Relaxed structures: Fm-3m VN(100) on P63/mmc Tm(10-10)

7 cells of VN(100) on 3 of Tm(10-10), with [01-3] along [1-21-3]; the film is strained by +3.0% and −3.5% in the plane and +0.3% along its normal. The learned potential PET-MAD placed the film on the substrate, for up to three pairs of terminations. DFT then relaxed up to 6 Å on each side of the interface, with the rest of the substrate held and the rest of the film rigid, and the same atoms of each slab alone.

The interface (42 N, 24 Tm and 42 V atoms), relaxed in r2SCAN+rVV10:
108
Lattice="3.5479 5.4914 0 -7.0957 5.4914 0 0 0 36" pbc="T T F"
Tm -1.786 4.117 6.571
Tm 1.762 4.117 6.571
Tm -1.786 9.609 6.571
Tm -0.012 1.368 7.726
Tm -3.56 6.859 7.726
Tm -0.012 6.859 7.726
Tm -3.554 4.117 9.702
Tm -0.006 4.117 9.702
Tm -3.554 9.608 9.702
Tm -5.327 6.862 10.809
Tm -1.779 6.862 10.809
Tm 1.769 6.862 10.809
Tm -1.764 4.131 12.943
Tm 1.766 4.098 12.941
Tm -1.783 9.61 12.909
Tm -0.038 1.329 13.699
Tm -3.544 6.846 13.679
Tm 0.015 6.91 13.69
Tm 0.053 4.031 16.053
Tm -3.635 4.232 16.116
Tm -3.423 9.378 16.167
Tm -1.615 6.646 16.42
Tm -5.425 6.884 16.402
Tm 1.754 6.856 16.554
N 0.064 3.964 18.404
N -3.852 4.742 18.435
N -3.077 8.688 18.445
N 2.595 5.593 18.504
N -2.427 2.338 18.575
N -1.468 6.359 18.593
N -5.468 7.072 18.582
V -1.854 4.28 18.748
V -0.318 2.071 18.833
V 1.983 3.683 18.756
V -5.841 4.993 18.779
V 0.507 5.838 18.84
V -3.48 6.721 18.798
V -1.048 8.418 18.789
V -2.359 2.291 20.639
V 0.061 3.961 20.608
V -3.974 4.757 20.565
V 2.513 5.64 20.602
V -1.527 6.376 20.634
V -5.438 7.06 20.647
V -2.974 8.641 20.592
N 2.104 3.593 20.716
N -1.95 4.343 20.714
N -6.036 5.127 20.721
N -3.485 6.701 20.748
N -0.895 8.293 20.733
N -0.348 2.019 20.761
N 0.493 5.916 20.772
N 0.014 3.953 22.727
N -3.999 4.736 22.71
N 2.697 5.567 22.725
N -3.01 8.647 22.731
N -2.455 2.388 22.772
V 2.026 3.67 22.85
V -5.955 5.101 22.834
N -1.361 6.331 22.753
N -5.445 7.115 22.759
V -1.01 8.291 22.843
V -0.307 2.012 22.878
V -2.044 4.465 22.852
V 0.718 5.817 22.857
V -3.348 6.629 22.891
N -0.443 2.005 24.817
V -2.47 2.397 24.817
N 2.091 3.574 24.817
V 0.064 3.966 24.817
N -1.964 4.359 24.817
V -3.991 4.751 24.817
N -6.018 5.143 24.817
V 2.598 5.535 24.817
N 0.57 5.928 24.817
V -1.457 6.32 24.817
N -3.484 6.712 24.817
V -5.512 7.104 24.817
N -0.95 8.281 24.817
V -2.977 8.673 24.817
N -2.463 2.391 26.85
N 0.071 3.96 26.85
N -3.984 4.745 26.85
N 2.605 5.529 26.85
N -1.449 6.314 26.85
N -5.504 7.098 26.85
N -2.97 8.667 26.85
V -0.435 1.997 26.966
V 2.099 3.566 26.966
V -1.956 4.351 26.966
V -6.01 5.135 26.966
V 0.579 5.92 26.966
V -3.476 6.704 26.966
V -0.942 8.273 26.966
V -2.475 2.393 28.767
V 0.059 3.962 28.767
V -3.995 4.746 28.767
V 2.594 5.531 28.767
V -1.461 6.315 28.767
V -5.516 7.1 28.767
V -2.982 8.669 28.767
N -0.443 2.002 29.013
N 2.091 3.571 29.013
N -1.963 4.356 29.013
N -6.018 5.14 29.013
N 0.571 5.925 29.013
N -3.484 6.709 29.013
N -0.95 8.278 29.013

The strained slab of Fm-3m VN(100) alone (42 N and 42 V atoms), relaxed in r2SCAN+rVV10:
84
Lattice="3.5479 5.4914 0 -7.0957 5.4914 0 0 0 24" pbc="T T F"
N -3.496 4.689 6.685
N 3.175 5.477 6.702
N -1.933 2.369 6.758
N 0.518 3.929 6.79
N -0.916 6.295 6.776
N -4.999 7.095 6.77
N -2.457 8.624 6.826
V 0.014 1.891 6.994
V -1.556 4.414 7.01
V -5.395 5.109 7.015
V 1.197 5.845 7.043
V -2.992 6.616 7.025
V -0.421 8.219 7.019
V -4.58 9.123 7.026
V -1.93 2.325 8.824
V -3.491 4.724 8.833
V 3.046 5.516 8.827
V -1.06 6.397 8.838
V -5.112 7.154 8.822
V -2.34 8.52 8.832
N 0.018 1.955 8.94
V 0.64 3.858 8.854
N -1.455 4.344 8.907
N -5.525 5.101 8.912
N -4.418 9.042 8.944
N 1.014 5.871 8.953
N -3.088 6.669 8.953
N -0.354 8.269 8.969
N -1.882 2.402 10.953
N 0.6 3.946 10.964
N -3.49 4.711 10.98
N 3.07 5.488 10.959
V 1.004 5.987 11.048
N -1.019 6.286 10.951
N -5.052 7.053 10.95
N -2.389 8.641 10.955
V 0.093 1.95 11.092
V -1.364 4.356 11.08
V -5.556 5.079 11.072
V -3.09 6.787 11.068
V -0.293 8.137 11.098
V -4.383 8.975 11.075
N 0.024 1.967 13.032
V -2.003 2.359 13.032
V 0.531 3.928 13.032
N -1.497 4.321 13.032
V -3.524 4.713 13.032
N -5.551 5.105 13.032
V 3.065 5.497 13.032
N 1.038 5.89 13.032
V -0.99 6.282 13.032
N -3.017 6.674 13.032
V -5.045 7.066 13.032
N -0.483 8.243 13.032
V -2.51 8.635 13.032
N -4.538 9.027 13.032
N -1.996 2.353 15.066
N 0.538 3.922 15.066
N -3.517 4.707 15.066
N 3.072 5.491 15.066
N -0.982 6.276 15.066
N -5.037 7.06 15.066
N -2.503 8.629 15.066
V 0.032 1.959 15.181
V -1.488 4.313 15.181
V -5.543 5.097 15.181
V 1.046 5.882 15.181
V -3.009 6.666 15.181
V -0.475 8.235 15.181
V -4.529 9.02 15.181
V -2.008 2.355 16.982
V 0.526 3.924 16.982
V -3.528 4.708 16.982
V 3.061 5.493 16.982
V -0.994 6.277 16.982
V -5.049 7.062 16.982
V -2.515 8.631 16.982
N 0.024 1.964 17.228
N -1.496 4.318 17.228
N -5.551 5.102 17.228
N 1.038 5.887 17.228
N -3.017 6.671 17.228
N -0.483 8.24 17.228
N -4.537 9.024 17.228
